Relaxed structures: amorphous Si93Zr7 oxynitride with 93% N

A learned potential made each cell by melting and quenching, and DFT then relaxed it at 0 K.

A cell of the glass, with its volume free (N52O4Si38Zr3), relaxed in r2SCAN+rVV10:
97
Lattice="10.3114 0 0 0 10.3114 0 0 0 10.3114" pbc="T T T"
N 7.561 9.435 0.299
Si 4.738 1.029 0.469
Si 9.313 9.615 0.536
N 6.299 1.777 0.552
N 8.405 6.573 0.826
N 3.59 5.249 1.107
N 0.842 6.015 1.136
N 4.769 9.739 1.051
Zr 5.174 3.883 1.245
Si 3.287 8.803 1.223
Si 10.202 2.289 1.319
Si 6.74 6.494 1.326
N 10.098 0.596 1.401
O 3.885 2.033 1.635
N 10.112 8.534 1.554
Si 6.361 9.304 1.597
N 8.586 2.64 1.781
Si 9.841 6.903 1.773
Si 7.192 1.591 2.011
Si 2.311 5.998 2.006
N 6.737 5.015 2.111
N 2.3 9.915 2.135
N 3.255 7.459 2.332
N 6.068 7.753 2.318
Si 0.605 9.763 2.389
N 1.173 2.814 2.504
Si 7.899 3.912 2.721
N 6.92 0.089 2.837
Si 2.868 2.325 2.97
N 6.56 2.805 3.001
O 9.491 6.935 3.392
Si 4.59 7.597 3.4
N 1.931 5.283 3.527
N 3.989 3.559 3.722
Si 0.675 4.005 3.729
N 9.203 4.451 3.717
Si 2.551 9.913 3.891
N 0.759 9.686 4.125
N 2.943 1.231 4.31
Si 5.567 2.966 4.302
Si 3.407 5.089 4.399
N 4.764 6.205 4.406
N 3.928 8.934 4.372
Si 6.744 0.192 4.632
Si 8.975 5.994 4.624
N 5.572 1.47 5.093
N 8.36 0.478 5.163
O 6.3 4.112 5.157
N 0.909 3.395 5.323
N 7.453 6.599 5.266
Si 9.844 9.753 5.38
Si 6.076 5.67 5.492
N 6.282 9.086 5.569
Si 3.956 1.443 5.765
N 3.069 5.101 6.045
Si 4.547 9.006 6.017
N 9.8 5.594 6.059
N 9.35 8.202 6.074
Si 7.587 8.083 6.224
Si 2.151 3.741 6.501
Si 9.984 3.929 6.504
N 3.846 0.089 6.724
N 10.198 0.366 6.745
Si 8.674 1.228 6.743
N 3.433 2.647 6.955
N 8.752 2.898 7.06
Si 3.97 6.1 7.109
Si 10.23 6.921 7.083
N 4.018 7.81 7.072
N 5.639 5.666 7.151
N 1.539 6.917 7.538
N 0.914 3.994 7.731
O 7.377 8.307 7.892
N 7.637 0.819 8.099
Si 2.958 0.466 8.193
Si 0.547 10.206 8.233
Si 2.724 7.874 8.278
N 2.021 9.372 8.329
N 1.457 1.285 8.559
Si 6.042 5.138 8.745
N 3.469 5.878 8.698
N 9.812 6.536 8.708
Si 3.86 2.913 8.755
Si 7.867 9.599 8.832
Si 1.102 2.808 9.03
N 7.67 4.753 9.018
Zr 7.903 2.664 9.208
N 5.305 3.684 9.239
N 9.587 9.59 9.18
N 4.071 1.232 9.253
Zr 1.436 5.553 9.301
N 2.508 3.54 9.583
Si 8.606 5.976 9.583
N 10.023 2.894 10.005
N 5.79 6.282 10.146
N 3.131 7.855 10.075
Si 4.073 6.389 10.204

A cell of the glass, with its volume free (N56O4Si41Zr3), relaxed in r2SCAN+rVV10:
104
Lattice="10.4653 0 0 0 10.4653 0 0 0 10.4653" pbc="T T T"
Si 6.495 9.267 0.024
N 0.088 4.338 0.178
N 0.079 9.206 0.152
N 4.382 1.786 0.322
N 4.751 8.844 0.314
Si 3.567 3.327 0.378
Si 9.143 5.292 0.558
Zr 8.072 1.54 1.012
N 1.841 0.238 1.154
Si 2.546 6.667 1.329
N 9.497 6.866 1.279
N 2.126 2.838 1.354
N 6.999 10.221 1.363
O 8.622 4.115 1.614
Si 1.181 9.195 1.567
N 4.513 3.939 1.651
Si 0.973 4.005 1.705
N 4.214 6.586 1.702
Si 5.125 2.34 1.796
N 2.498 8.252 2.01
Si 4.251 8.277 1.962
N 1.589 5.573 2.172
Si 2.505 1.364 2.294
N 6.722 2.603 2.323
O 6.476 5.455 2.489
Si 7.373 4.141 2.639
Si 4.834 5.304 2.571
Si 9.403 7.726 2.804
N 10.457 9.116 2.774
N 4.189 1.394 2.889
Si 6.785 9.513 2.947
N 9.234 1.476 3.121
O 7.94 8.372 3.155
N 5.253 8.757 3.268
N 0.344 3.86 3.394
Si 10.423 0.162 3.584
N 1.576 0.829 3.729
Si 0.853 5.518 3.741
N 9.858 6.499 3.892
Si 9.452 3.036 4.03
N 6.721 0.346 4.133
N 8.17 4.278 4.163
N 4.483 5.256 4.246
Si 5.098 1.102 4.339
Si 8.273 0.915 4.623
Si 8.652 5.841 4.962
Si 4.802 8.909 5.028
N 9.484 10.199 4.951
N 4.048 10.417 5.091
Si 2.382 0.387 5.212
N 1.811 5.736 5.184
N 7.081 6.254 5.313
N 5.207 2.413 5.384
Si 3.587 6.123 5.372
N 8.858 2.319 5.485
N 3.521 7.85 5.455
Zr 5.998 4.38 5.555
N 1.49 9.639 6.052
N 6.127 8.762 6.221
N 2.483 1.613 6.393
N 9.605 6.047 6.429
Si 10.229 9.857 6.451
Si 0.869 6.073 6.569
Si 6.285 7.066 6.554
Si 4.073 2.244 6.687
N 4.82 6.01 6.778
Si 2.587 8.505 6.848
Si 8.945 1.922 7.142
N 3.598 3.853 7.063
N 7.52 0.897 7.181
N 8.96 8.893 7.227
N 10.29 0.89 7.299
Si 7.297 9.604 7.341
N 1.295 7.563 7.378
Si 9.024 7.2 7.61
Si 1.409 1.343 7.701
N 6.293 4.125 7.808
N 7.335 6.992 7.893
N 4.764 1.383 8.002
N 1.327 5.28 8.012
Si 4.725 4.74 8.094
N 3.662 8.713 8.212
N 9.049 3.25 8.276
Si 2.361 4.014 8.261
Si 6.398 1.239 8.505
N 1.303 2.775 8.602
Si 7.506 3.748 8.944
Si 1.185 6.742 8.895
N 6.504 9.995 8.95
N 1.845 0.287 8.962
N 9.908 6.969 9.122
Zr 3.819 0.187 9.442
O 5.258 6.561 9.44
Si 10.328 3.011 9.49
N 3.573 4.337 9.465
Si 6.937 6.611 9.489
Si 3.994 7.712 9.519
N 7.07 2.26 9.74
N 7.758 5.176 9.95
N 2.446 6.967 10.066
Si 0.717 0.343 10.256
N 9.985 1.557 10.378
N 7.576 7.957 10.361
Si 9.368 7.963 10.415

A cell of the glass, with its volume free (N52O4Si38Zr3), relaxed in r2SCAN+rVV10:
97
Lattice="10.2077 0 0 0 10.2077 0 0 0 10.2077" pbc="T T T"
N 6.511 2.52 0.112
N 2.418 5.552 0.086
Si 2.748 3.91 0.332
N 3.9 0.859 0.404
N 7.222 10.198 0.378
Si 10.066 2.852 0.539
Si 3.894 9.33 0.529
N 0.303 7.032 0.748
Si 2.518 1.687 1.011
N 7.749 4.896 1.093
Si 2.043 6.882 1.146
Si 6.698 6.255 1.214
N 7.725 7.646 1.233
N 2.372 8.653 1.174
Si 7.225 1.528 1.351
Si 6.816 9.045 1.602
N 8.943 1.889 1.687
N 3.269 3.104 1.746
N 5.078 8.727 1.663
Si 9.326 7.575 1.828
N 0.123 3.937 1.864
N 1.544 0.884 2.078
Si 8.973 4.838 2.369
Si 1.358 9.442 2.403
N 5.957 1.705 2.514
N 3.014 6.578 2.636
N 9.881 8.997 2.642
Si 4.552 2.665 2.829
N 5.935 6.35 2.809
Si 4.589 7.503 2.836
Si 9.794 2.679 3.072
N 9.305 6.369 3.053
N 7.215 9.668 3.111
Si 2.04 1.192 3.741
N 8.673 3.818 3.791
N 4.964 3.962 3.84
Zr 5.304 0.167 3.933
N 3.679 1.592 3.87
Si 8.672 9.519 3.884
N 1.926 9.69 4.048
Si 5.773 5.374 4.182
Si 2.573 6.067 4.229
N 0.723 2.192 4.263
N 4.672 8.371 4.293
Si 9.829 7.022 4.553
N 2.33 4.458 4.814
N 1.342 7.169 4.802
O 8.825 0.59 4.948
N 4.274 6.018 5.106
N 8.78 8.291 5.088
Si 3.971 4.219 5.215
Si 8.501 4.506 5.314
Si 1.784 8.731 5.437
N 6.843 4.946 5.608
N 9.348 5.944 5.735
Si 4.515 7.673 5.836
N 5.462 0.706 5.876
Zr 1.285 3.225 6.07
Si 9.336 0.099 6.438
N 4.674 3.367 6.519
N 3.133 8.488 6.522
N 0.666 9.538 6.482
N 2.547 1.645 6.698
N 9.386 3.871 6.7
Si 4.274 1.666 6.771
Zr 7.808 7.439 6.841
Si 6.327 3.792 6.917
N 5.776 7.597 6.957
N 7.382 2.372 7.077
Si 6.534 0.867 7.183
Si 10.046 5.436 7.27
Si 1.381 0.627 7.424
N 10.06 1.426 7.405
N 7.884 9.933 7.481
N 1.408 4.91 7.583
Si 8.937 2.646 7.791
N 4.063 6.043 8.142
N 5.167 1.235 8.214
Si 2.782 8.66 8.222
N 9.267 6.563 8.263
N 6.534 4.512 8.475
Si 2.404 5.918 8.547
N 1.64 7.473 8.636
Si 5.324 7.409 8.715
O 2.078 10.086 8.661
O 6.983 8.056 8.931
Si 4.971 4.984 9.124
N 4.188 8.617 9.196
Si 7.897 9.379 9.231
Si 0.049 7.508 9.299
N 9.006 3.242 9.4
O 9.48 8.973 9.382
N 4.109 3.552 9.508
Si 4.955 2.01 9.72
Si 7.444 3.865 9.875
N 1.501 2.635 10.156
N 5.55 6.268 10.157

A cell of the glass, with its volume free (N52O4Si38Zr3), relaxed in r2SCAN+rVV10:
97
Lattice="10.3168 0 0 0 10.3168 0 0 0 10.3168" pbc="T T T"
N 3.557 4.82 0.185
N 2.334 0.017 0.271
N 8.9 2.797 0.272
Si 5.586 2.937 0.394
Zr 6.357 9.932 0.479
N 1.169 5.823 0.62
N 0.16 8.346 0.628
N 6.543 1.596 0.895
Si 8.571 8.214 0.968
N 8.827 6.422 1.128
Si 3.338 9.18 1.071
N 0.76 1.932 1.566
Si 7.925 2.267 1.608
Si 2.004 0.843 1.746
O 4.952 3.478 1.773
N 4.711 9.804 1.815
Si 3.961 4.739 1.9
N 7.721 9.278 1.935
Si 8.393 5.135 2.344
Si 1.063 5.222 2.284
Si 0.766 8.301 2.37
N 7.481 3.639 2.546
O 4.741 6.111 2.451
N 3.174 1.666 2.646
N 9.955 4.307 2.641
N 2.091 9.468 2.602
N 2.477 4.345 2.743
N 8.793 1.399 2.835
Si 10.155 2.52 2.892
Si 4.546 0.705 3.065
N 1.013 6.711 3.231
Si 8.593 10.001 3.176
N 9.915 8.937 3.301
N 7.533 6.218 3.375
Si 2.485 2.876 3.737
Si 5.863 5.979 3.74
N 5.803 1.537 3.94
Si 6.578 3.13 3.962
N 0.857 2.245 4.207
N 5.467 4.41 4.215
Si 2.488 9.605 4.447
Zr 8.807 7.49 4.491
N 3.987 0.039 4.586
N 7.925 9.334 4.608
N 2.904 8.024 4.705
Si 1.739 6.823 4.861
N 3.264 3.062 5.171
N 5.635 6.955 5.201
Si 5.227 0.804 5.488
N 1.146 10.045 5.528
Si 0.412 1.327 5.635
N 7.041 3.072 5.628
N 2.953 5.91 5.789
Si 4.05 7.328 5.76
N 9.022 1.227 6.036
N 0.475 7.312 5.999
Si 8.093 10.059 6.1
Zr 5.115 3.91 6.159
N 8.374 6.188 6.197
N 6.361 10.224 6.447
Si 6.727 6.49 6.592
Si 2.866 2.47 6.662
Si 8.01 2.422 6.819
Si 0.532 8.935 6.779
N 4.441 1.65 6.881
N 1.218 2.092 6.934
Si 9.848 6.133 7.046
N 0.672 4.845 7.082
Si 2.323 5.281 7.23
N 4.152 8.264 7.239
N 9.137 9.098 7.15
O 5.883 5.316 7.318
N 6.812 7.825 7.637
Si 5.662 9.084 7.601
N 3.182 3.865 7.723
Si 0.432 3.328 7.885
N 9.018 3.332 7.94
N 6.92 2.073 8.19
N 1.492 8.987 8.26
Si 5.294 1.411 8.401
Si 8.35 8.097 8.363
N 2.484 6.409 8.47
Si 2.945 8.061 8.479
N 9.554 6.786 8.649
N 5.326 10.086 8.935
Si 7.879 3.089 9.242
N 1.271 3.145 9.43
Si 3.046 3.471 9.436
N 10.139 0.634 9.511
N 4.403 2.377 9.599
Si 0.911 9.771 9.723
N 7.874 8.669 9.843
O 6.667 3.968 9.989
Si 2.66 6.203 10.141
Si 0.131 2.061 10.285
Si 10.124 6.628 10.301
N 3.287 7.85 10.286

A cell of the glass, with its volume free (N56O4Si41Zr3), relaxed in r2SCAN+rVV10:
104
Lattice="10.5245 0 0 0 10.5245 0 0 0 10.5245" pbc="T T T"
Zr 10.52 5.8 0.101
Si 4.644 6.181 0.361
N 3.364 2.935 0.461
O 8.347 6.183 0.482
N 8.635 9.604 0.544
Si 5.45 9.017 0.646
Si 5.015 3.262 0.812
Si 10.348 9.463 0.778
N 5.753 4.847 1.013
N 10.485 7.81 0.953
N 3.811 9.054 0.966
N 0.455 2.402 1.086
Si 7.361 10.435 1.394
N 2.563 0.617 1.514
Si 2.167 2.31 1.561
O 3.62 6.443 1.603
Zr 8.281 7.619 1.782
N 8.015 1.415 1.876
Si 9.845 1.53 2.119
N 0.926 5.748 2.199
Si 3.407 7.961 2.2
N 6.426 9.134 2.161
N 5.31 2.453 2.328
N 0.007 10.355 2.353
Si 0.598 7.371 2.498
N 1.904 8.522 2.748
Si 1.83 10.27 2.751
Si 6.398 5.036 2.862
Si 6.907 2.224 2.976
N 2.45 3.32 2.986
N 6.892 6.649 3.072
N 7.621 3.794 3.261
N 9.749 7.837 3.405
Si 1.389 4.739 3.491
Si 4.088 3.105 3.586
N 4.395 7.72 3.567
Si 6.066 8.095 3.583
N 9.921 1.954 3.749
N 4.912 4.679 3.72
Si 9.803 9.465 3.745
O 8.254 9.959 3.702
N 2.103 0.631 4.175
Si 9.03 3.395 4.277
Si 4.172 6.135 4.324
N 10.406 4.445 4.363
N 6.756 1.479 4.527
N 2.511 5.64 4.59
Si 0.604 1.261 4.846
N 4.188 2.044 5.02
Si 7.327 10.413 5.001
N 6.342 8.967 5.073
N 0.072 10.097 5.096
Si 3.236 0.607 5.482
N 5.053 6.627 5.719
Si 5.738 2.257 5.764
N 1.004 2.522 5.996
N 8.891 3.099 6.043
Si 10.462 3.879 6.017
Si 5.085 8.38 6.174
N 8.355 0.093 6.335
Si 2.288 5.749 6.288
N 4.024 9.744 6.27
Si 9.729 9.529 6.413
N 9.55 7.78 6.522
N 5.746 3.795 6.607
N 0.715 5.164 6.802
N 2.325 0.668 6.978
Si 5.252 5.403 6.98
N 2.017 7.249 7.121
N 6.336 1.467 7.204
Si 8.141 1.593 7.296
N 3.535 5.207 7.284
Si 0.323 6.792 7.268
Si 1.713 2.128 7.508
N 4.925 8.021 7.884
Si 3.261 10.101 7.903
N 10.258 9.583 8.013
Si 6.164 2.938 8.063
Si 9.228 8.12 8.226
N 2.992 2.996 8.257
N 6.389 5.783 8.307
O 7.744 3.198 8.39
Si 3.246 7.445 8.405
N 0.454 1.988 8.683
N 7.616 8.507 8.687
Si 2.772 4.662 8.807
N 10.103 6.816 8.824
Si 6.236 7.42 8.797
N 8.597 0.825 8.934
Si 10.339 0.424 8.999
N 2.685 8.912 9.034
N 3.633 0.548 9.355
Si 3.801 2.198 9.482
Si 7.696 10.023 9.525
N 5.43 2.913 9.629
N 3.55 6.067 9.57
N 1.317 4.471 9.679
Zr 7.535 4.646 9.881
Si 0.246 3.141 9.981
N 9.359 4.003 10.296
N 0.789 10.32 10.282
N 5.78 7.462 10.493
Si 2.689 10.084 10.455
N 6.309 10.347 10.491
